Relaxed structures: amorphous Ge37Sb29Se34

A learned potential made each cell by melting and quenching, and DFT then relaxed it at 0 K.

A cell of the glass, with its volume free (Ge36Sb28Se33), relaxed in r2SCAN+rVV10:
97
Lattice="13.8862 0 0 0 13.8862 0 0 0 13.8862" pbc="T T T"
Se 6.74 12.007 0.181
Ge 12.686 5.551 0.258
Se 9.206 9.09 0.296
Se 4.181 0.938 0.438
Ge 10.747 3.667 0.815
Ge 10.517 13.708 0.875
Se 12.146 1.658 0.956
Ge 4.781 8.401 1.144
Sb 3.512 10.729 1.079
Sb 3.34 6.223 1.637
Sb 1.839 0.842 1.664
Se 7.468 5.391 1.719
Se 11.719 7.079 2.103
Sb 12.059 11.829 2.075
Ge 7.662 11.297 2.425
Se 8.798 0.424 2.469
Ge 13.594 8.772 2.652
Ge 6.377 8.932 2.923
Se 3.442 2.953 3.112
Sb 9.716 3.509 3.33
Se 5.817 12.741 3.351
Se 1.835 7.499 3.478
Se 0.045 4.255 3.577
Ge 10.604 9.66 3.592
Ge 7.174 6.738 3.699
Sb 2.505 10.232 3.742
Se 2.782 13.133 3.685
Ge 10.859 5.828 4.09
Sb 12.01 1.936 4.347
Ge 9.9 0.269 4.648
Sb 5.59 2.407 4.581
Ge 9.277 7.554 4.784
Se 12.71 9.25 4.846
Ge 4.91 9.49 4.842
Ge 1.935 3.572 4.853
Se 9.785 11.696 5.017
Ge 5.676 5.175 5.141
Sb 0.518 13.334 5.08
Sb 12.934 5.515 5.732
Sb 6.185 11.672 5.663
Ge 3.237 5.351 5.961
Ge 1.864 1.483 6.202
Sb 7.966 0.997 6.39
Sb 8.914 3.716 6.829
Sb 1.99 7.529 6.802
Ge 4.582 8.081 6.933
Sb 1.734 11.461 6.891
Sb 11.727 3.146 6.962
Ge 4.133 12.594 7.042
Sb 4.363 1.418 7.122
Ge 8.684 7.233 7.153
Se 7.85 9.549 7.394
Ge 9.445 11.288 7.383
Sb 6.306 6.064 7.585
Sb 12.299 13.068 7.937
Se 3.814 4.376 8.111
Se 11.627 10.528 8.064
Se 0.503 1.569 8.212
Ge 8.754 13.454 8.502
Se 12.011 6.725 8.695
Se 5.241 9.174 9.155
Ge 4.91 11.644 9.257
Sb 1.676 5.409 9.394
Sb 0.812 12.674 9.381
Sb 9.594 6.717 9.647
Sb 9.176 3.519 9.716
Se 0.527 9.838 9.748
Se 6.775 2.465 9.947
Sb 10.697 0.715 9.992
Ge 1.2 2.841 10.148
Ge 7.09 12.548 10.087
Se 3.219 1.615 10.596
Ge 13.147 6.029 10.748
Ge 11.902 9.745 10.666
Se 8.49 10.727 10.823
Ge 3.95 8.222 11.054
Se 3.61 11.908 11.294
Ge 2.258 9.933 11.446
Se 11.921 4.01 11.46
Ge 2.889 6.048 11.724
Se 11.992 11.98 11.75
Sb 6.747 0.651 11.864
Se 7.049 6.594 11.935
Sb 13.375 1.871 11.994
Ge 9.387 0.624 12.52
Se 12.025 7.367 12.47
Se 4.627 4.559 12.617
Ge 5.73 8.415 12.749
Ge 3.353 2.553 12.783
Ge 7.476 10.119 12.88
Se 8.924 2.887 13.283
Se 1.158 13.268 13.359
Se 1.188 3.213 13.591
Sb 8.959 6.524 13.707
Ge 1.35 6.59 13.731
Ge 13.366 11.59 13.685
Sb 1.195 9.46 13.823

A cell of the glass, with its volume free (Ge38Sb30Se35), relaxed in r2SCAN+rVV10:
103
Lattice="14.3878 0 0 0 14.3878 0 0 0 14.3878" pbc="T T T"
Se 14.231 3.333 0.066
Se 5.876 6.601 0.126
Ge 6.16 8.944 0.242
Ge 9.234 11.042 0.257
Sb 12.928 13.338 0.347
Sb 4.11 10.707 0.516
Se 2.185 14.075 0.452
Se 3.608 3.38 0.576
Se 10.863 1.928 0.72
Se 7.438 3.449 0.996
Sb 13.341 6.787 1.248
Ge 4.109 1.052 1.424
Sb 14.193 9.538 1.52
Ge 10.796 12.339 1.637
Ge 12.224 3.673 1.802
Ge 7.119 5.616 1.946
Ge 1.452 3.495 2.115
Sb 7.91 9.675 2.113
Se 9.235 6.802 2.222
Se 6.531 11.981 2.239
Se 1.266 6.067 2.357
Sb 11.463 9.89 2.619
Ge 1.8 13.201 2.604
Se 13.847 12.764 2.739
Se 13.394 2.095 3.278
Sb 9.852 14.218 3.306
Sb 3.131 11.119 3.728
Se 6.443 1.62 3.84
Ge 4.37 3.073 3.931
Ge 5.77 5.203 4
Se 4.453 7.221 4.032
Se 2.308 0.498 4.213
Ge 7.774 12.713 4.153
Sb 9.627 3.57 4.311
Ge 9.912 6.228 4.551
Ge 1.387 4.654 4.689
Se 12.224 7.004 4.691
Sb 0.516 10.386 4.709
Ge 3.758 13.273 5.296
Ge 6.128 14.15 5.303
Sb 12.141 2.826 5.437
Sb 8.224 10.399 5.469
Sb 11.179 10.553 5.532
Ge 11.092 13.291 5.518
Ge 13.487 5.125 5.619
Ge 3.023 6.318 5.743
Se 13.287 14.176 6.126
Ge 6.813 5.403 6.213
Sb 4.234 2.722 6.642
Sb 1.802 8.623 6.558
Ge 0.29 12.248 6.619
Sb 8.65 7.291 6.697
Sb 8.168 3.158 6.776
Se 1.607 2.875 6.859
Se 9.609 0.028 7.246
Sb 2.531 13.169 7.649
Ge 7.029 14.163 7.63
Sb 4.569 5.384 7.781
Sb 10.078 5.039 7.982
Sb 7.078 11.387 7.982
Sb 3.43 10.379 8.148
Ge 14.184 7.784 8.151
Sb 11.91 9.25 8.235
Sb 13.493 5.26 8.275
Ge 13.666 11.246 8.612
Sb 9.739 12.124 8.6
Ge 1.742 4.515 8.716
Sb 13.908 0.703 9.051
Se 11.906 2.337 9.132
Se 4.825 7.987 9.56
Ge 1.276 10.371 9.752
Se 12.784 12.956 10.043
Se 3.548 0.973 10.247
Se 0.67 8.151 10.354
Se 7.546 1.214 10.491
Se 9.554 5.427 10.493
Ge 1.97 2.794 10.721
Ge 11.466 6.973 10.859
Se 4.497 11.943 10.881
Se 10.43 10.39 11.055
Ge 9.296 12.567 11.185
Ge 4.777 9.394 11.349
Se 13.341 5.237 11.401
Ge 5.439 1.715 11.546
Se 0.076 1.484 11.637
Ge 12.266 2.86 11.573
Se 5.331 4.088 11.671
Sb 1.892 11.873 11.841
Se 10.668 14.321 12.161
Se 7.017 9.382 12.379
Ge 8.787 1.398 12.544
Ge 3.146 3.883 12.643
Se 2.306 6.077 12.917
Sb 2.612 9.311 12.982
Ge 7.652 12.033 13.018
Ge 5.242 12.46 13.156
Se 10.973 7.426 13.307
Ge 10.965 9.794 13.319
Sb 13.477 10.786 13.458
Ge 0.046 5.549 13.551
Ge 5.363 0.484 13.703
Sb 9.502 3.688 13.8
Se 7.706 0.102 14.275

A cell of the glass, with its volume free (Ge36Sb28Se33), relaxed in r2SCAN+rVV10:
97
Lattice="13.9126 0 0 0 13.9126 0 0 0 13.9126" pbc="T T T"
Sb 9.123 0.994 0.056
Ge 5.092 8.146 0.219
Ge 13.25 12.538 0.37
Ge 10.635 12.759 0.396
Se 0.121 1.02 0.526
Ge 5.779 11.921 0.461
Sb 11.99 3.955 0.637
Sb 3.016 11.956 0.588
Ge 4.993 1.331 0.907
Ge 0.039 7.097 1.243
Se 13.497 9.461 1.202
Se 2.151 4.036 1.321
Se 6.685 9.753 1.277
Sb 5.317 4 1.415
Ge 7.025 13.871 1.473
Se 8.153 6.381 1.608
Ge 4.527 6.601 2.091
Sb 2.841 0.427 2.226
Se 12.041 6.038 2.235
Sb 10.141 2.52 2.304
Ge 7.905 4.064 2.444
Ge 2.092 6.243 2.375
Sb 10.437 9.22 2.684
Sb 10.221 12.07 2.936
Ge 0.405 10.053 3.399
Se 0.248 12.409 3.474
Ge 1.847 3.321 3.777
Ge 7.578 7.012 3.841
Se 2.542 9.259 3.829
Sb 7.819 13.17 3.947
Se 5.257 7.42 4.229
Sb 5.774 11.133 4.224
Se 4.41 3.187 4.346
Se 4.033 13.156 4.374
Se 1.603 5.683 4.608
Se 8.622 8.952 4.633
Se 8.038 4.841 4.815
Se 12.615 9.15 4.873
Ge 12.156 12.14 5
Se 12.211 0.906 5.119
Sb 5.639 1.127 5.813
Sb 9.781 1.669 5.88
Ge 5.429 4.956 6.012
Se 12.657 4.329 6.123
Se 1.744 1.574 6.267
Sb 2.699 8.434 6.682
Ge 0.011 8.677 6.914
Se 9.901 11.43 6.941
Ge 13.621 0.679 7.182
Sb 6.133 10.843 7.22
Sb 3.244 11.243 7.238
Ge 13.048 6.358 7.329
Se 13.741 12.18 7.306
Ge 11.101 3.234 7.628
Se 6.733 3.261 7.57
Ge 9.229 13.649 7.705
Se 10.7 6.992 7.811
Sb 3.623 0.745 7.869
Se 3.459 4.979 7.992
Sb 6.596 7.912 7.963
Se 6.864 13.608 7.956
Ge 11.698 11.59 8.607
Ge 4.673 3.104 8.805
Ge 1.357 3.744 8.969
Ge 10.02 4.962 8.995
Ge 12.224 1.568 9.098
Ge 12.842 9.424 9.131
Se 0.139 5.868 9.438
Sb 8.506 9.449 9.554
Sb 1.95 12.171 9.68
Sb 7.57 5.395 9.821
Sb 2.489 7.953 9.756
Sb 10.589 13.629 10.049
Ge 10.924 8.086 10.082
Ge 5.107 8.38 10.18
Se 5.255 10.798 10.596
Se 11.438 5.09 10.915
Se 13.291 2.405 11.048
Sb 0.809 9.918 11.024
Ge 4.583 3.245 11.284
Se 6.807 0.164 11.422
Se 2.259 3.762 11.42
Ge 8.407 7.52 11.488
Se 13.064 12.641 11.704
Sb 8.133 3.393 11.893
Ge 2.923 13.23 12.03
Ge 0.657 0.578 12.11
Ge 6.062 7.121 12.148
Ge 6.818 11.795 12.15
Ge 4.726 1.006 12.335
Sb 9.495 11.239 12.313
Sb 2.618 6.466 12.351
Ge 5.951 4.689 12.753
Se 0.031 6.567 12.823
Sb 9.873 5.329 13.007
Se 2.965 8.993 13.561
Sb 9 8.937 13.868

A cell of the glass, with its volume free (Ge38Sb30Se35), relaxed in r2SCAN+rVV10:
103
Lattice="14.3026 0 0 0 14.3026 0 0 0 14.3026" pbc="T T T"
Ge 13.869 4.652 0.055
Ge 11.499 0.365 0.155
Sb 4.495 13.186 0.279
Ge 3.869 2.873 0.37
Sb 10.038 2.536 0.733
Sb 0.348 12.797 0.764
Se 6.752 7.956 0.859
Se 11.172 10.778 0.921
Sb 7.009 0.222 0.974
Ge 1.054 8.71 1.228
Sb 3.678 9.225 1.19
Ge 8.813 6.743 1.391
Sb 14.297 2.497 1.616
Ge 3.684 5.078 1.591
Se 7.407 11.359 1.643
Ge 0.273 6.389 1.728
Ge 12.127 12.85 1.705
Sb 3.184 0.858 1.928
Ge 5.851 6.232 2.31
Se 7.804 4.867 2.554
Ge 9.477 10.53 2.565
Sb 3.567 11.65 2.683
Se 11.891 2.858 2.819
Se 12.405 6.786 2.756
Sb 5.704 1.627 3.172
Se 0.377 9.876 3.217
Se 9.332 8.217 3.251
Sb 1.724 4.967 3.485
Ge 6.054 11.556 3.63
Se 8.84 0.099 3.994
Sb 12.442 12.676 4.335
Ge 12.588 4.87 4.4
Se 5.376 7.454 4.359
Ge 12.968 8.601 4.476
Ge 1.322 1.004 4.557
Ge 6.57 13.868 4.574
Sb 9.797 11.725 4.912
Sb 2.246 7.374 4.992
Ge 6.299 9.62 5.203
Sb 11.48 0.938 5.351
Se 2.67 13.329 5.415
Se 3.163 2.623 5.591
Sb 10.26 5.435 5.899
Se 8.916 3.163 5.989
Sb 10.559 9.159 6.172
Sb 14.134 6.831 6.404
Se 13.999 1.19 6.494
Sb 6.09 5.113 6.511
Se 4.397 10.281 6.544
Ge 3.814 0.592 6.748
Se 6.085 14.237 6.925
Ge 3.655 6.23 7.042
Ge 8.026 9.242 6.969
Se 13.617 10.996 7.121
Ge 1.476 2.972 7.654
Se 11.892 4.68 7.762
Sb 11.159 13.714 7.874
Ge 3.957 8.47 8.03
Ge 11.268 10.976 7.96
Ge 0.837 13.313 7.977
Ge 14.251 8.9 8.11
Sb 7.638 6.929 8.2
Ge 8.582 3.05 8.367
Se 7.952 11.043 8.509
Se 6.245 3.581 8.699
Se 2.699 1.016 8.823
Sb 8.806 0.483 9.133
Se 3.013 4.905 9.072
Ge 2.059 9.409 9.295
Se 2.518 11.757 9.501
Sb 10.154 4.895 9.651
Se 5.71 8.074 9.663
Sb 13.247 14.186 9.817
Se 12.764 8.332 9.887
Sb 0.78 5.654 10.303
Ge 11.311 10.244 10.295
Ge 6.168 10.623 10.296
Se 14.02 3.127 10.367
Ge 9.413 8.586 10.787
Ge 10.422 1.076 11.149
Ge 11.697 3.274 11.137
Ge 12.419 12.175 11.393
Sb 6.333 1.309 11.528
Sb 2.277 8.283 11.67
Ge 2.174 11.993 11.919
Se 6.623 13.242 12.142
Se 7.845 5.761 12.22
Se 7.711 9.802 12.173
Se 2.501 14.252 12.202
Se 8.748 2.402 12.301
Se 2.974 3.038 12.472
Ge 6.274 7.693 12.614
Sb 10.268 13.173 12.639
Ge 1.501 4.861 12.788
Se 10.794 8.123 12.804
Sb 4.063 10.242 12.791
Ge 14.264 11.415 12.825
Sb 14.134 8.797 13.122
Ge 11.523 4.203 13.503
Ge 9.854 6.1 13.469
Sb 14.02 0.861 13.568
Se 6.173 2.495 14.028
Se 3.024 6.377 13.973

A cell of the glass, with its volume free (Ge36Sb28Se33), relaxed in r2SCAN+rVV10:
97
Lattice="14.0039 0 0 0 14.0039 0 0 0 14.0039" pbc="T T T"
Se 9.895 1.098 0.052
Se 2.738 1.861 0.379
Sb 8.64 10.685 0.474
Ge 0.687 0.712 0.691
Ge 4.167 8.718 0.783
Ge 12.562 8.805 0.795
Se 6.024 1.739 1.098
Sb 2.101 7.088 1.166
Ge 9.707 12.987 1.255
Se 1.211 12.546 1.526
Se 11.985 12.437 1.725
Ge 13.543 3.901 1.759
Se 7.023 6.236 1.849
Sb 8.432 2.196 1.898
Se 10.488 8.584 1.852
Sb 3.8 12.746 1.859
Se 11.179 4.514 2.033
Se 13.578 1.611 2.576
Sb 0.501 8.951 2.584
Se 4.111 3.709 2.846
Ge 4.73 9.213 3.167
Se 8.597 13.851 3.197
Ge 5.386 5.62 3.489
Sb 10.806 6.55 3.713
Se 7.021 9.69 3.711
Se 3.339 11.055 3.74
Ge 0.367 4.749 3.995
Ge 13.458 7.031 4.109
Sb 11.653 13.152 4.245
Se 4.886 0.633 4.643
Sb 3.592 7.294 4.616
Sb 2.185 0.964 4.78
Sb 10.353 3.697 4.894
Sb 10.367 10.61 4.858
Sb 2.702 3.876 5.034
Se 13.901 12.066 5.148
Sb 7.338 5.73 5.33
Ge 12.854 3.793 5.735
Se 13.385 1.505 6.223
Sb 6.884 9.812 6.324
Ge 12.634 10.348 6.252
Sb 0.14 8.183 6.381
Se 6.976 3.348 6.472
Sb 8.76 12.202 6.59
Ge 4.762 13.452 6.662
Sb 5.325 7.261 6.876
Se 4.649 11.003 6.851
Sb 9.851 7.198 7.326
Se 2.588 0.326 7.386
Ge 9.303 3.51 7.361
Ge 13.352 4.856 7.951
Se 1.692 5.418 8.008
Sb 1.655 11.806 8.034
Ge 12.406 7.1 8.075
Se 9.751 1.277 8.224
Se 6.365 0.035 8.286
Sb 5.141 4.157 8.373
Ge 12.448 1.076 8.511
Ge 12.206 10.716 8.677
Ge 9.906 11.518 8.857
Ge 9.14 5.241 9.123
Sb 8.722 9.096 9.179
Ge 5.426 1.791 9.619
Se 12.882 3.266 9.631
Sb 2.335 9.048 9.593
Se 13.783 12.285 9.726
Ge 6.833 5.542 9.93
Ge 12.412 8.588 9.99
Sb 3.812 11.512 9.993
Ge 2.889 4.934 10.123
Ge 6.016 7.935 10.174
Se 3.221 1.415 10.502
Sb 9.665 1.487 10.944
Se 7.11 11.84 10.861
Se 3.611 7.272 11.035
Ge 9.457 12.529 11.073
Sb 10.501 4.508 11.367
Sb 10.243 8.019 11.421
Ge 0.332 9.085 11.407
Ge 7.046 1.856 11.455
Ge 6.865 4.26 12.045
Se 1.206 4.808 12.02
Ge 10.335 10.565 12.369
Sb 2.349 12.016 12.365
Se 7.062 8.251 12.453
Ge 3.64 0.4 12.656
Se 13.516 1.074 12.656
Ge 0.799 7.077 12.815
Ge 13.152 3.527 13.056
Se 4.809 4.956 13.13
Sb 12.951 10.855 13.099
Ge 6.115 0.356 13.164
Ge 6.614 11.914 13.193
Se 8.761 4.739 13.39
Se 12.578 6.719 13.596
Ge 4.36 11.017 13.829
Ge 5.742 7.012 13.977

A cell of the glass, with its volume free (Ge38Sb30Se35), relaxed in r2SCAN+rVV10:
103
Lattice="14.2203 0 0 0 14.2203 0 0 0 14.2203" pbc="T T T"
Ge 9.302 0.209 0.31
Sb 3.041 1.204 0.284
Ge 10.03 7.33 0.312
Ge 2.964 5.616 0.373
Ge 12.572 9.722 0.502
Se 7.829 6.501 0.621
Sb 1.416 12.191 0.895
Se 2.043 9.622 1.025
Se 6.204 3.594 1.121
Sb 13.606 3.674 1.373
Sb 8.022 12.298 1.418
Sb 6.218 8.382 1.585
Ge 13.457 7.705 1.734
Sb 12.969 11.997 1.93
Se 9.914 1.72 2.001
Se 6.483 0.027 2.134
Ge 4.132 2.754 2.234
Se 11.256 6.662 2.263
Ge 3.506 5.109 2.736
Sb 0.013 1.102 2.871
Ge 7.699 1.986 3.25
Sb 10.302 9.77 3.409
Sb 4.959 11.152 3.407
Sb 1.337 8.695 3.521
Sb 2.954 13.298 3.459
Sb 5.749 6.316 3.645
Se 9.396 12.228 3.628
Ge 14.068 10.856 4.133
Sb 1.316 5.546 4.181
Sb 11.903 1.095 4.479
Sb 4.467 1.303 4.495
Se 8.345 8.537 4.609
Sb 1.763 2.481 4.858
Sb 9.699 4.563 4.883
Ge 3.512 9.588 4.932
Se 12.242 3.846 5.165
Ge 1.174 12.527 5.394
Se 8.214 0.801 5.507
Sb 6.627 12.204 5.504
Ge 4.562 7.562 5.755
Sb 11.908 10.264 5.769
Se 5.542 4.028 5.888
Sb 12.795 7.542 6.011
Ge 7.715 9.946 6.507
Sb 13.178 13.701 6.533
Ge 9.043 2.636 6.681
Sb 2.336 6.371 6.688
Sb 10.1 6.737 6.744
Ge 2.822 11.17 6.717
Ge 0.677 1.399 7.072
Ge 3.326 3.868 7.072
Se 4.799 12.427 7.42
Ge 4.179 1.051 7.629
Ge 12.189 3.595 7.619
Ge 6.039 8.489 7.629
Ge 9.877 10.29 7.736
Se 10.938 1.61 7.834
Ge 6.238 4.636 8.081
Se 0.136 3.317 8.439
Sb 13.938 10.79 8.401
Se 7.405 6.654 8.466
Se 9.934 12.587 8.453
Se 2.11 0.235 8.58
Ge 12.993 8.285 8.628
Se 7.933 3.108 8.74
Se 11.088 5.305 8.742
Se 2.198 10.043 8.764
Ge 7.289 14.185 9
Se 4.262 4.403 9.307
Sb 10.589 8.686 9.817
Se 5.28 1.279 9.949
Se 0.195 6.831 9.931
Ge 5.507 9.425 10.027
Se 6.895 12.069 10.407
Se 4.089 7.323 10.457
Sb 12.042 11.048 10.632
Se 8.904 0.721 10.876
Ge 9.386 12.409 10.928
Se 13.998 13.77 10.998
Sb 3.661 13.969 11.32
Ge 3.806 10.984 11.393
Se 7.271 8.691 11.587
Se 11.948 2.793 11.682
Se 7.148 4.75 11.683
Se 1.545 3.307 11.755
Ge 0.667 7.896 12.023
Ge 5.926 6.806 12.126
Ge 3.029 8.672 12.246
Sb 1.051 11.808 12.278
Ge 5.905 13.178 12.393
Ge 13.489 9.863 12.454
Ge 13.026 0.917 12.706
Se 11.157 6.3 12.695
Ge 7.48 0.884 12.877
Ge 5.981 3.101 12.957
Ge 3.48 3.505 13.178
Se 4.956 11.402 13.641
Se 11.367 13.589 13.56
Ge 0.654 2.235 13.773
Sb 11.084 3.917 13.872
Sb 0.351 6.094 13.987
Ge 4.438 7.494 13.966
Se 10.178 9.676 14.164
